Relaxed structures from a DFT study of the Ir2Si-terminated MnP-type IrSi(101) / 7 atomic planes of N-terminated rock-salt TiN(111) / Ir2Si-terminated MnP-type IrSi(101) junction

They can include metastable forms and reference structures, such as a clean host or a free molecule. Learned potentials proposed many of the starting structures, and made any amorphous part.

The stack (Ir96N56Si96Ti42), relaxed in r2SCAN under constraints:
290
Lattice="10.6633 0 0 2.5709 10.2032 0 0 0 46" pbc="T T F"
Ir 5.678 0.813 6.5
Ir 10.003 2.099 6.511
Ir 3.655 3.363 6.5
Ir 7.98 4.65 6.511
Ir 1.632 5.914 6.5
Ir 5.956 7.201 6.511
Ir 10.272 8.465 6.5
Ir 3.933 9.751 6.511
Si 7.609 2.291 6.714
Si 5.586 4.842 6.714
Si 3.563 7.393 6.714
Si 12.203 9.943 6.714
Si 1.801 1.937 7.24
Si 10.441 4.487 7.24
Si 8.418 7.038 7.24
Si 6.395 9.589 7.24
Si 4.341 1.831 8.22
Si 2.318 4.382 8.22
Si 10.958 6.933 8.22
Si 8.935 9.483 8.22
Si 9.195 1.477 8.746
Si 7.172 4.027 8.746
Si 5.149 6.578 8.746
Si 3.126 9.129 8.746
Ir 6.802 1.669 8.949
Ir 4.779 4.219 8.949
Ir 2.756 6.77 8.949
Ir 11.396 9.321 8.949
Ir 2.486 0.404 8.96
Ir 11.127 2.955 8.96
Ir 9.103 5.506 8.96
Ir 7.08 8.057 8.96
Ir 10.608 0.494 10.654
Ir 4.27 1.781 10.665
Ir 8.585 3.045 10.654
Ir 2.247 4.331 10.665
Ir 6.562 5.596 10.654
Ir 10.887 6.882 10.665
Ir 4.539 8.147 10.654
Ir 8.864 9.433 10.665
Si 1.876 1.973 10.868
Si 10.517 4.523 10.868
Si 8.493 7.074 10.868
Si 6.47 9.625 10.868
Si 6.731 1.618 11.394
Si 4.708 4.169 11.394
Si 2.685 6.72 11.394
Si 11.325 9.271 11.394
Si 3.178 9.138 12.324
Si 9.287 1.506 12.409
Si 7.254 4.088 12.359
Si 5.223 6.628 12.386
Si 10.032 6.187 12.847
Si 3.488 1.17 12.902
Si 1.461 3.662 12.893
Si 8.079 8.85 12.943
Ir 7.429 0.091 13.143
Ir 1.074 1.292 13.072
Ir 5.386 2.639 13.095
Ir 9.742 3.822 13.121
Ir 3.36 5.214 13.12
Ir 7.626 6.527 13.058
Ir 12.003 7.689 13.091
Ir 5.726 9.06 13.144
Ir 2.835 2.736 14.692
Ir 7.029 4.195 14.711
Ir 9.565 7.71 14.683
Ir 3.195 9.025 14.721
Ir 9.282 1.358 14.907
Si 6.926 1.837 14.899
Ir 11.46 5.181 14.867
Ir 5.158 6.657 14.897
Si 4.725 4.245 15.027
Si 2.728 6.687 14.974
Si 11.383 9.255 15.025
Ir 4.731 0.468 15.053
Si 1.205 1.097 15.466
Si 7.613 6.458 15.485
Si 9.536 3.741 15.552
Si 5.634 9.028 15.583
Si 8.295 8.921 16.293
Si 1.466 3.622 16.446
Si 10.062 6.181 16.489
Si 2.263 8.507 16.854
Ir 6.626 0.925 17.101
Ir 3.691 3.81 17.155
Ir 8.144 4.878 17.174
Si 4.474 6.06 17.247
Ir 2.025 6.219 17.221
Ir 10.586 8.326 17.196
Si 4.331 1.502 17.301
Ir 10.794 1.982 17.291
Ir 6.55 7.605 17.266
Ir 4.163 9.664 17.273
Si 6.13 3.37 17.411
Si 8.49 2.451 17.482
N 5.132 6.29 18.914
N 3.91 1.104 18.98
N 1.027 1.876 19.112
N 8.047 5.462 19.148
N 2.335 6.917 19.15
N 10.131 7.691 19.132
N 7.24 8.379 19.055
N 6.795 0.43 19.155
N 8.806 2.517 19.193
N 6.004 3.314 19.196
N 3.156 3.998 19.179
N 10.93 4.785 19.194
N 4.369 9.147 19.181
N 12.176 9.879 19.214
Ti 8.903 8.926 19.975
Ti 0.581 0.194 20.066
Ti 2.669 2.365 20.099
Ti 10.527 3.156 20.086
Ti 4.75 4.513 20.129
Ti 1.897 5.268 20.073
Ti 9.72 6.018 20.056
Ti 6.828 6.716 20.052
Ti 11.786 8.223 20.082
Ti 6.041 9.628 20.069
Ti 8.426 0.84 20.242
Ti 5.585 1.594 20.154
Ti 7.652 3.842 20.17
Ti 3.953 7.477 20.194
N 2.26 0.639 21.407
N 4.336 2.812 21.42
N 1.471 3.531 21.426
N 9.273 4.27 21.435
N 6.394 5.01 21.422
N 3.546 5.728 21.431
N 11.35 6.46 21.442
N 8.473 7.191 21.39
N 5.617 7.907 21.376
N 10.532 9.365 21.439
N 7.69 10.108 21.387
N 10.061 1.356 21.465
N 7.187 2.084 21.471
N 2.735 8.633 21.451
Ti 3.89 1.147 22.612
Ti 1.011 1.802 22.638
Ti 3.113 4.027 22.636
Ti 10.904 4.748 22.618
Ti 8.065 5.51 22.616
Ti 5.214 6.252 22.634
Ti 10.128 7.701 22.604
Ti 7.224 8.437 22.583
Ti 4.398 9.128 22.636
Ti 6.761 0.353 22.669
Ti 8.824 2.543 22.657
Ti 5.985 3.305 22.654
Ti 2.336 6.906 22.661
Ti 12.236 9.82 22.69
N 5.539 1.594 23.83
N 2.68 2.325 23.841
N 7.616 3.783 23.837
N 4.755 4.522 23.846
N 9.702 5.97 23.802
N 6.828 6.697 23.808
N 8.927 8.892 23.833
N 6.061 9.623 23.821
N 0.609 0.146 23.896
N 8.416 0.862 23.883
N 10.495 3.043 23.85
N 1.889 5.242 23.852
N 3.965 7.415 23.865
N 11.77 8.148 23.885
Ti 8.463 7.213 25.03
Ti 2.272 0.577 25.078
Ti 1.475 3.54 25.143
Ti 9.237 4.211 25.103
Ti 11.304 6.459 25.118
Ti 10.061 1.337 25.22
Ti 7.169 2.035 25.216
Ti 4.328 2.785 25.199
Ti 6.362 4.898 25.187
Ti 3.557 5.688 25.174
Ti 5.645 7.86 25.207
Ti 2.755 8.629 25.204
Ti 7.674 10.034 25.191
Ti 10.557 9.33 25.298
N 6.758 0.362 26.141
N 3.89 1.136 26.123
N 8.842 2.591 26.125
N 5.959 3.268 26.079
N 3.07 4.055 26.093
N 10.885 4.739 26.077
N 8.082 5.536 26.08
N 10.094 7.623 26.117
N 7.284 8.378 26.058
N 4.427 9.11 26.092
N 5.198 6.177 26.16
N 12.22 9.877 26.218
N 2.315 6.949 26.293
N 1.093 1.763 26.358
Si 8.399 5.602 27.791
Si 10.759 4.683 27.861
Ir 10.339 0.448 28.006
Si 1.751 1.993 28.025
Ir 6.095 6.072 27.981
Si 1.895 6.552 27.972
Ir 4.634 8.594 28
Ir 4.2 1.834 28.052
Ir 8.745 3.175 28.099
Ir 2.535 4.244 28.118
Ir 8.874 9.931 28.077
Ir 10.263 7.128 28.172
Si 6.534 9.75 28.418
Si 6.827 1.872 28.784
Si 4.76 4.431 28.827
Si 11.164 9.336 28.979
Si 7.353 4.312 29.72
Si 3.162 9.228 29.689
Si 9.276 1.595 29.787
Si 5.02 6.956 29.807
Si 1.501 3.808 30.245
Ir 12.157 7.585 30.219
Si 8.076 9.001 30.247
Si 3.497 1.366 30.298
Ir 1.067 1.396 30.375
Ir 5.429 2.872 30.405
Si 9.962 6.216 30.374
Ir 7.606 6.695 30.365
Ir 7.324 0.343 30.589
Ir 9.86 3.858 30.561
Ir 3.391 5.317 30.58
Ir 5.602 9.231 30.551
Ir 9.46 7.962 32.13
Ir 3.07 9.197 32.129
Ir 4.886 0.364 32.181
Ir 9.263 1.526 32.214
Ir 2.866 2.839 32.153
Ir 7.147 4.231 32.151
Ir 11.503 5.414 32.177
Ir 5.151 6.761 32.2
Si 11.381 9.406 32.329
Si 6.857 1.866 32.426
Si 4.764 4.391 32.379
Si 2.737 6.883 32.37
Si 1.002 1.425 32.886
Si 9.634 3.965 32.913
Si 7.602 6.547 32.863
Si 5.619 9.118 32.948
Si 3.541 1.333 33.879
Si 1.518 3.884 33.879
Si 10.158 6.435 33.879
Si 8.135 8.986 33.879
Si 8.396 0.979 34.404
Si 6.372 3.53 34.404
Si 4.349 6.081 34.404
Si 2.326 8.631 34.404
Ir 6.002 1.171 34.607
Ir 10.327 2.457 34.618
Ir 3.979 3.722 34.607
Ir 8.304 5.008 34.618
Ir 1.956 6.273 34.607
Ir 6.281 7.559 34.618
Ir 10.596 8.823 34.607
Ir 4.258 10.11 34.618
Ir 3.47 1.283 36.323
Ir 7.786 2.547 36.312
Ir 1.447 3.834 36.323
Ir 5.762 5.098 36.312
Ir 10.087 6.385 36.323
Ir 3.739 7.649 36.312
Ir 8.064 8.935 36.323
Ir 12.379 10.2 36.312
Si 1.077 1.475 36.527
Si 9.717 4.026 36.527
Si 7.694 6.577 36.527
Si 5.671 9.127 36.527
Si 5.931 1.121 37.052
Si 3.908 3.671 37.052
Si 1.885 6.222 37.052
Si 10.525 8.773 37.052
Si 8.471 1.015 38.033
Si 6.448 3.566 38.033
Si 4.425 6.117 38.033
Si 2.402 8.667 38.033
Si 2.663 0.661 38.558
Si 11.303 3.211 38.558
Si 9.28 5.762 38.558
Si 7.257 8.313 38.558
Ir 0.269 0.853 38.761
Ir 4.594 2.139 38.772
Ir 8.909 3.403 38.761
Ir 2.571 4.69 38.772
Ir 6.886 5.954 38.761
Ir 11.211 7.241 38.772
Ir 4.863 8.505 38.761
Ir 9.188 9.792 38.772

The stack (Ir96N56Si96Ti42), relaxed in r2SCAN under constraints:
290
Lattice="10.6633 0 0 2.5709 10.2032 0 0 0 46" pbc="T T F"
Ir 5.678 0.813 6.5
Ir 10.003 2.099 6.511
Ir 3.655 3.363 6.5
Ir 7.98 4.65 6.511
Ir 1.632 5.914 6.5
Ir 5.956 7.201 6.511
Ir 10.272 8.465 6.5
Ir 3.933 9.751 6.511
Si 7.609 2.291 6.714
Si 5.586 4.842 6.714
Si 3.563 7.393 6.714
Si 12.203 9.943 6.714
Si 1.801 1.937 7.24
Si 10.441 4.487 7.24
Si 8.418 7.038 7.24
Si 6.395 9.589 7.24
Si 4.341 1.831 8.22
Si 2.318 4.382 8.22
Si 10.958 6.933 8.22
Si 8.935 9.483 8.22
Si 9.195 1.477 8.746
Si 7.172 4.027 8.746
Si 5.149 6.578 8.746
Si 3.126 9.129 8.746
Ir 6.802 1.669 8.949
Ir 4.779 4.219 8.949
Ir 2.756 6.77 8.949
Ir 11.396 9.321 8.949
Ir 2.486 0.404 8.96
Ir 11.127 2.955 8.96
Ir 9.103 5.506 8.96
Ir 7.08 8.057 8.96
Ir 10.608 0.494 10.654
Ir 4.27 1.781 10.665
Ir 8.585 3.045 10.654
Ir 2.247 4.331 10.665
Ir 6.562 5.596 10.654
Ir 10.887 6.882 10.665
Ir 4.539 8.147 10.654
Ir 8.864 9.433 10.665
Si 1.876 1.973 10.868
Si 10.517 4.523 10.868
Si 8.493 7.074 10.868
Si 6.47 9.625 10.868
Si 6.731 1.618 11.394
Si 4.708 4.169 11.394
Si 2.685 6.72 11.394
Si 11.325 9.271 11.394
Si 9.313 1.503 12.412
Si 7.268 4.09 12.383
Si 5.18 6.609 12.391
Si 3.194 9.15 12.362
Si 3.538 1.143 12.876
Si 9.985 6.22 12.858
Si 8.102 8.891 12.88
Si 1.474 3.681 12.966
Ir 7.532 0.092 13.135
Ir 1.123 1.304 13.053
Ir 5.432 2.678 13.084
Ir 9.712 3.811 13.117
Ir 7.554 6.561 13.056
Ir 11.998 7.725 13.109
Ir 5.715 8.979 13.08
Ir 3.319 5.253 13.166
Ir 5.018 0.225 14.707
Ir 2.991 2.651 14.671
Ir 9.436 7.849 14.676
Ir 7.024 4.151 14.77
Ir 11.282 5.344 14.803
Ir 3.245 9.073 14.752
Ir 9.454 1.236 14.944
Si 7.028 1.763 15.035
Ir 5.028 6.698 14.962
Si 4.703 4.265 15.125
Si 2.595 6.798 15.084
Si 11.489 9.117 15.148
Si 1.299 1.17 15.433
Si 7.495 6.534 15.433
Si 9.353 3.648 15.535
Si 5.721 9.072 15.488
Si 1.475 3.742 16.206
Si 9.924 6.256 16.448
Si 8.196 8.919 16.459
Ir 6.357 0.867 17.182
Ir 3.543 3.824 17.237
Ir 7.97 5.076 17.215
Si 4.222 6.11 17.216
Ir 1.774 6.265 17.195
Ir 10.404 8.404 17.225
Ir 4.523 9.97 17.216
Si 8.783 0.524 17.315
Ir 10.858 2.05 17.291
Ir 6.427 7.646 17.293
Si 3.845 1.365 17.43
Si 6.028 3.27 17.412
Si 9.62 3.8 18.16
N 4.904 6.455 18.849
N 9.309 0.004 18.984
N 2.049 7.076 19.067
N 7.017 8.549 19.073
N 4.139 9.357 19.109
N 6.534 0.657 19.234
N 3.711 1.316 19.193
N 0.788 2.105 19.244
N 5.802 3.453 19.184
N 2.888 4.142 19.197
N 10.596 4.823 19.206
N 7.847 5.62 19.186
N 9.902 7.855 19.151
N 8.7 2.83 19.302
Ti 4.513 4.699 20.045
Ti 11.561 8.418 20.029
Ti 8.683 9.129 20.004
Ti 0.384 0.379 20.057
Ti 1.639 5.415 20.075
Ti 6.612 6.887 20.065
Ti 3.685 7.648 20.07
Ti 5.799 9.787 20.058
Ti 8.172 1.15 20.236
Ti 2.438 2.516 20.22
Ti 7.399 4.018 20.235
Ti 9.482 6.243 20.183
Ti 5.335 1.797 20.283
Ti 10.303 3.217 20.548
N 5.366 8.087 21.35
N 4.884 0.079 21.435
N 2.021 0.822 21.439
N 6.155 5.186 21.435
N 3.308 5.912 21.383
N 11.113 6.627 21.43
N 8.248 7.375 21.399
N 2.488 8.843 21.36
N 10.325 9.571 21.434
N 9.822 1.519 21.544
N 6.977 2.294 21.532
N 4.111 3.012 21.501
N 1.28 3.751 21.551
N 9.043 4.465 21.575
Ti 7.064 8.593 22.545
Ti 4.95 6.399 22.555
Ti 2.088 7.145 22.634
Ti 9.912 7.883 22.621
Ti 4.142 9.324 22.572
Ti 12.01 10.057 22.636
Ti 6.546 0.567 22.7
Ti 3.638 1.283 22.717
Ti 5.74 3.471 22.721
Ti 2.895 4.22 22.68
Ti 7.823 5.673 22.656
Ti 0.817 2.018 22.766
Ti 8.577 2.746 22.819
Ti 10.693 4.957 22.776
N 6.591 6.876 23.758
N 3.698 7.602 23.788
N 8.666 9.061 23.836
N 5.812 9.828 23.803
N 0.371 0.319 23.918
N 5.32 1.783 23.92
N 2.497 2.522 23.944
N 7.407 3.968 23.944
N 4.532 4.723 23.892
N 1.671 5.453 23.935
N 9.491 6.163 23.89
N 11.527 8.349 23.861
N 8.181 1.057 23.957
N 10.275 3.268 23.986
Ti 5.324 8.132 24.813
Ti 8.252 7.343 25.046
Ti 6.182 5.118 25.119
Ti 10.297 9.552 25.115
Ti 1.993 0.758 25.245
Ti 1.294 3.707 25.217
Ti 3.345 5.937 25.214
Ti 2.531 8.839 25.164
Ti 7.444 10.198 25.157
Ti 9.815 1.543 25.282
Ti 4.088 2.973 25.298
Ti 9.041 4.45 25.297
Ti 11.138 6.644 25.303
Ti 6.941 2.216 25.404
N 7.801 5.731 26.139
N 5.057 6.498 26.122
N 2.095 7.198 26.131
N 9.82 7.861 26.135
N 6.94 8.506 26.052
N 4.199 9.247 26.104
N 6.465 0.477 26.162
N 0.846 2.025 26.176
N 5.753 3.512 26.187
N 2.931 4.291 26.243
N 3.715 1.223 26.26
N 8.636 2.789 26.292
N 11.956 10.054 26.306
N 10.764 4.877 26.45
Si 6.095 7.445 27.159
Si 9.626 7.928 27.917
Si 3.502 1.351 28.039
Ir 4.95 9.245 28.034
Si 11.534 9.72 28.005
Ir 1.093 1.543 28.085
Ir 5.374 2.934 28.132
Ir 9.337 3.619 28.062
Ir 3.285 5.093 28.12
Si 11.458 5.137 28.108
Ir 7.747 6.211 28.129
Ir 12.109 7.405 28.126
Ir 6.755 0.18 28.161
Si 5.762 5.089 28.932
Si 3.643 7.534 28.867
Si 7.583 2.307 29.041
Si 10.238 2.188 29.756
Si 6.43 7.673 29.756
Si 8.29 4.734 29.887
Si 3.859 10.119 29.879
Ir 8.557 0.576 30.305
Si 4.418 2.164 30.288
Si 2.539 4.514 30.26
Si 11.092 6.967 30.26
Si 8.814 9.472 30.299
Ir 6.43 10.065 30.314
Ir 10.759 4.538 30.406
Ir 4.383 6.111 30.522
Ir 1.989 2.223 30.598
Ir 8.775 7.1 30.561
Ir 2.298 8.482 30.647
Ir 6.33 3.53 30.668
Ir 5.836 0.957 32.139
Ir 10.118 2.214 32.194
Ir 3.852 3.584 32.228
Ir 1.823 6.017 32.184
Ir 6.102 7.519 32.19
Ir 10.41 8.624 32.202
Ir 8.271 4.719 32.266
Ir 4.116 9.924 32.25
Si 7.771 2.381 32.371
Si 3.703 7.574 32.429
Si 12.35 10.084 32.417
Si 5.842 5.114 32.457
Si 10.646 4.641 32.93
Si 8.567 7.176 32.931
Si 6.567 9.789 32.891
Si 1.998 2.121 32.967
Si 4.523 1.998 33.916
Si 2.5 4.549 33.916
Si 11.14 7.1 33.916
Si 9.117 9.651 33.916
Si 9.377 1.644 34.441
Si 7.354 4.195 34.441
Si 5.331 6.746 34.441
Si 3.308 9.296 34.441
Ir 6.984 1.836 34.645
Ir 4.961 4.387 34.645
Ir 2.938 6.938 34.645
Ir 11.578 9.489 34.645
Ir 2.668 0.572 34.656
Ir 11.309 3.122 34.656
Ir 9.286 5.673 34.656
Ir 7.262 8.224 34.656
Ir 10.79 0.662 36.35
Ir 8.767 3.212 36.35
Ir 6.744 5.763 36.35
Ir 4.721 8.314 36.35
Ir 4.452 1.948 36.361
Ir 2.429 4.499 36.361
Ir 11.069 7.05 36.361
Ir 9.046 9.6 36.361
Si 2.058 2.14 36.564
Si 10.699 4.691 36.564
Si 8.676 7.242 36.564
Si 6.652 9.792 36.564
Si 6.913 1.786 37.09
Si 4.89 4.336 37.09
Si 2.867 6.887 37.09
Si 11.507 9.438 37.09
Si 9.453 1.68 38.07
Si 7.43 4.231 38.07
Si 5.407 6.782 38.07
Si 3.384 9.332 38.07
Si 3.644 1.326 38.596
Si 1.621 3.876 38.596
Si 10.261 6.427 38.596
Si 8.238 8.978 38.596
Ir 7.599 0.253 38.81
Ir 1.251 1.518 38.799
Ir 5.576 2.804 38.81
Ir 9.891 4.069 38.799
Ir 3.553 5.355 38.81
Ir 7.868 6.619 38.799
Ir 12.193 7.906 38.81
Ir 5.845 9.17 38.799

The stack (Ir96N56Si96Ti42), relaxed in r2SCAN under constraints:
290
Lattice="10.6633 0 0 2.5709 10.2032 0 0 0 46" pbc="T T F"
Ir 5.678 0.813 6.5
Ir 10.003 2.099 6.511
Ir 3.655 3.363 6.5
Ir 7.98 4.65 6.511
Ir 1.632 5.914 6.5
Ir 5.956 7.201 6.511
Ir 10.272 8.465 6.5
Ir 3.933 9.751 6.511
Si 7.609 2.291 6.714
Si 5.586 4.842 6.714
Si 3.563 7.393 6.714
Si 12.203 9.943 6.714
Si 1.801 1.937 7.24
Si 10.441 4.487 7.24
Si 8.418 7.038 7.24
Si 6.395 9.589 7.24
Si 4.341 1.831 8.22
Si 2.318 4.382 8.22
Si 10.958 6.933 8.22
Si 8.935 9.483 8.22
Si 9.195 1.477 8.746
Si 7.172 4.027 8.746
Si 5.149 6.578 8.746
Si 3.126 9.129 8.746
Ir 6.802 1.669 8.949
Ir 4.779 4.219 8.949
Ir 2.756 6.77 8.949
Ir 11.396 9.321 8.949
Ir 2.486 0.404 8.96
Ir 11.127 2.955 8.96
Ir 9.103 5.506 8.96
Ir 7.08 8.057 8.96
Ir 10.608 0.494 10.654
Ir 4.27 1.781 10.665
Ir 8.585 3.045 10.654
Ir 2.247 4.331 10.665
Ir 6.562 5.596 10.654
Ir 10.887 6.882 10.665
Ir 4.539 8.147 10.654
Ir 8.864 9.433 10.665
Si 1.876 1.973 10.868
Si 10.517 4.523 10.868
Si 8.493 7.074 10.868
Si 6.47 9.625 10.868
Si 6.731 1.618 11.394
Si 4.708 4.169 11.394
Si 2.685 6.72 11.394
Si 11.325 9.271 11.394
Si 3.177 9.138 12.324
Si 9.287 1.506 12.41
Si 7.254 4.088 12.359
Si 5.224 6.627 12.386
Si 10.033 6.188 12.847
Si 3.488 1.171 12.903
Si 1.459 3.662 12.893
Si 8.08 8.85 12.943
Ir 7.427 0.092 13.143
Ir 1.074 1.291 13.073
Ir 5.386 2.64 13.096
Ir 9.74 3.823 13.121
Ir 3.359 5.214 13.119
Ir 7.627 6.528 13.058
Ir 12.004 7.688 13.092
Ir 5.727 9.06 13.143
Ir 2.83 2.736 14.693
Ir 7.027 4.198 14.71
Ir 9.568 7.709 14.685
Ir 3.197 9.022 14.722
Ir 9.283 1.358 14.904
Si 6.928 1.84 14.902
Ir 11.46 5.177 14.868
Ir 5.159 6.658 14.895
Si 4.723 4.244 15.026
Si 2.728 6.685 14.974
Si 11.384 9.256 15.027
Ir 4.733 0.471 15.052
Si 1.199 1.098 15.471
Si 7.615 6.458 15.484
Si 9.529 3.741 15.552
Si 5.635 9.028 15.58
Si 8.299 8.923 16.293
Si 1.458 3.618 16.452
Si 10.064 6.179 16.493
Si 2.265 8.505 16.855
Ir 6.622 0.932 17.105
Ir 3.685 3.812 17.151
Ir 8.145 4.884 17.175
Si 4.479 6.054 17.249
Ir 2.026 6.217 17.218
Ir 10.589 8.324 17.199
Si 4.326 1.51 17.289
Ir 10.786 1.979 17.299
Ir 6.551 7.603 17.263
Ir 4.168 9.659 17.273
Si 6.126 3.381 17.421
Si 8.485 2.464 17.497
N 5.139 6.285 18.912
N 3.911 1.105 18.972
N 7.245 8.372 19.049
N 1.028 1.877 19.119
N 10.131 7.674 19.13
N 6.812 0.426 19.152
N 8.809 2.517 19.204
N 6.008 3.317 19.204
N 3.165 3.988 19.182
N 10.927 4.772 19.206
N 8.049 5.432 19.162
N 2.341 6.902 19.151
N 4.37 9.137 19.181
N 12.18 9.877 19.211
Ti 6.838 6.705 20.034
Ti 8.915 8.917 19.973
Ti 0.59 0.191 20.071
Ti 5.592 1.586 20.1
Ti 2.664 2.354 20.118
Ti 10.52 3.147 20.1
Ti 1.9 5.248 20.075
Ti 9.719 6.007 20.069
Ti 11.792 8.225 20.056
Ti 6.047 9.627 20.055
Ti 7.648 3.824 20.237
Ti 4.75 4.496 20.164
Ti 3.955 7.458 20.186
Ti 8.435 0.845 20.26
N 2.26 0.631 21.393
N 4.346 2.813 21.432
N 1.473 3.531 21.443
N 6.397 5.004 21.439
N 3.545 5.718 21.43
N 8.473 7.176 21.387
N 5.62 7.89 21.373
N 2.737 8.628 21.444
N 10.544 9.348 21.428
N 7.688 10.104 21.372
N 10.065 1.353 21.478
N 7.195 2.085 21.478
N 9.281 4.253 21.463
N 11.346 6.443 21.452
Ti 6.764 0.375 22.629
Ti 3.878 1.159 22.609
Ti 1.026 1.81 22.65
Ti 3.101 4.04 22.646
Ti 8.054 5.467 22.64
Ti 5.223 6.213 22.633
Ti 2.327 6.899 22.646
Ti 10.119 7.699 22.591
Ti 7.251 8.411 22.551
Ti 4.423 9.142 22.623
Ti 8.852 2.537 22.723
Ti 5.989 3.249 22.691
Ti 10.881 4.725 22.66
Ti 12.241 9.811 22.668
N 5.559 1.611 23.846
N 9.714 5.947 23.848
N 6.83 6.693 23.816
N 3.964 7.421 23.836
N 11.758 8.141 23.849
N 8.921 8.867 23.789
N 6.04 9.609 23.785
N 0.6 0.119 23.89
N 8.417 0.858 23.901
N 2.711 2.32 23.851
N 10.49 3.059 23.913
N 7.637 3.779 23.895
N 4.757 4.5 23.854
N 1.897 5.233 23.87
Ti 8.464 7.132 25.035
Ti 7.687 10.107 24.963
Ti 2.22 0.549 25.139
Ti 1.503 3.495 25.129
Ti 11.358 6.456 25.147
Ti 10.057 1.341 25.237
Ti 4.328 2.806 25.223
Ti 6.398 4.962 25.212
Ti 3.547 5.71 25.214
Ti 5.584 7.821 25.178
Ti 2.769 8.609 25.156
Ti 10.512 9.372 25.162
Ti 7.188 2.044 25.306
Ti 9.273 4.257 25.254
N 7.297 8.445 26.025
N 6.709 0.325 26.11
N 3.927 1.051 26.106
N 1.082 1.819 26.11
N 8.062 5.528 26.128
N 5.181 6.19 26.069
N 2.282 6.977 26.097
N 10.088 7.652 26.086
N 4.425 9.072 26.133
N 8.861 2.583 26.23
N 5.979 3.285 26.152
N 3.125 4.049 26.197
N 12.167 9.849 26.296
N 10.985 4.673 26.386
Si 7.578 8.526 27.722
Si 3.674 1.211 27.84
Si 9.946 7.621 27.874
Ir 1.302 1.315 28.02
Ir 9.574 3.346 28.011
Si 11.678 4.908 28.035
Ir 5.282 8.999 28.021
Si 11.752 9.48 27.987
Ir 5.565 2.676 28.113
Ir 3.519 4.84 28.069
Ir 7.943 6.117 28.102
Ir 12.38 7.168 28.107
Ir 9.431 10.056 28.162
Si 6.013 4.862 28.799
Si 3.955 7.221 28.764
Si 7.799 2.066 28.979
Si 10.469 1.938 29.703
Si 6.503 7.303 29.69
Si 8.519 4.538 29.773
Si 4.148 9.88 29.819
Ir 8.785 0.305 30.21
Si 4.664 1.867 30.227
Si 2.775 4.236 30.2
Si 11.37 6.705 30.247
Ir 11.004 4.275 30.342
Ir 6.764 9.737 30.338
Si 9.131 9.174 30.379
Ir 4.632 5.816 30.485
Ir 9.076 6.823 30.541
Ir 2.231 1.947 30.552
Ir 6.558 3.313 30.593
Ir 2.599 8.213 30.578
Ir 6.089 0.728 32.107
Ir 10.353 1.954 32.128
Ir 2.089 5.737 32.129
Ir 6.362 7.24 32.14
Ir 4.098 3.311 32.174
Ir 8.509 4.471 32.2
Ir 10.708 8.359 32.171
Ir 4.39 9.649 32.196
Si 8.014 2.15 32.316
Si 6.091 4.842 32.415
Si 3.959 7.304 32.378
Si 12.629 9.823 32.351
Si 2.254 1.849 32.919
Si 10.893 4.37 32.871
Si 8.841 6.908 32.893
Si 6.833 9.516 32.85
Si 4.783 1.73 33.866
Si 2.76 4.281 33.866
Si 11.4 6.831 33.866
Si 9.377 9.382 33.866
Si 9.638 1.375 34.391
Si 7.615 3.926 34.391
Si 5.591 6.477 34.391
Si 3.568 9.028 34.391
Ir 2.929 0.303 34.606
Ir 7.244 1.567 34.595
Ir 0.906 2.854 34.606
Ir 5.221 4.118 34.595
Ir 9.546 5.405 34.606
Ir 3.198 6.669 34.595
Ir 7.523 7.955 34.606
Ir 11.838 9.22 34.595
Ir 0.387 0.393 36.3
Ir 4.712 1.679 36.31
Ir 9.028 2.944 36.3
Ir 2.689 4.23 36.31
Ir 7.005 5.495 36.3
Ir 11.329 6.781 36.31
Ir 4.981 8.045 36.3
Ir 9.306 9.332 36.31
Si 2.319 1.871 36.514
Si 10.959 4.422 36.514
Si 8.936 6.973 36.514
Si 6.913 9.524 36.514
Si 7.173 1.517 37.039
Si 5.15 4.068 37.039
Si 3.127 6.619 37.039
Si 11.767 9.169 37.039
Si 9.714 1.411 38.02
Si 7.69 3.962 38.02
Si 5.667 6.513 38.02
Si 3.644 9.064 38.02
Si 3.905 1.057 38.545
Si 1.882 3.608 38.545
Si 10.522 6.159 38.545
Si 8.499 8.709 38.545
Ir 1.511 1.249 38.749
Ir 10.152 3.8 38.749
Ir 8.128 6.351 38.749
Ir 6.105 8.902 38.749
Ir 5.836 2.535 38.76
Ir 3.813 5.086 38.76
Ir 12.453 7.637 38.76
Ir 10.43 10.188 38.76
